Relaxed crystal structures

YSc2Rh (Pnma), relaxed in PBEsol:
{"group": "Pnma", "cell": {"a": 6.873, "b": 8.755, "c": 5.947}, "sites": [["Y", "4c", 0.0304, 0.25, 0.8738], ["Sc", "8d", 0.1754, 0.0615, 0.3372], ["Rh", "4c", 0.8852, 0.25, 0.4199]]}
